Relaxed crystal structures

Y5NiS4 (C2/m), relaxed in r2SCAN+rVV10:
{"group": "C2/m", "cell": {"a": 13.17, "b": 3.84, "c": 9.7, "beta": 120.01}, "sites": [["Y", "2a", 0, 0, 0], ["Y", "4i", 0.195, 0, 0.792], ["Y", "4i", 0.4055, 0, 0.5949], ["Ni", "2c", 0, 0, 0.5], ["S", "4i", 0.1962, 0, 0.298], ["S", "4i", 0.3961, 0, 0.0909]]}

La5AsS4 (C2/m), relaxed in r2SCAN+rVV10:
{"group": "C2/m", "cell": {"a": 13.878, "b": 4.207, "c": 10.247, "beta": 119.36}, "sites": [["La", "2a", 0, 0, 0], ["La", "4i", 0.2002, 0, 0.8036], ["La", "4i", 0.398, 0, 0.6016], ["As", "2c", 0, 0, 0.5], ["S", "4i", 0.2013, 0, 0.2969], ["S", "4i", 0.402, 0, 0.1004]]}

La5AsS4 (I4/mmm), relaxed in PBEsol:
{"group": "I4/mmm", "cell": {"a": 4.151, "c": 29.347}, "sites": [["La", "2a", 0, 0, 0], ["La", "4e", 0, 0, 0.2006], ["La", "4e", 0, 0, 0.3981], ["As", "2b", 0, 0, 0.5], ["S", "4e", 0, 0, 0.1009], ["S", "4e", 0, 0, 0.2993]]}
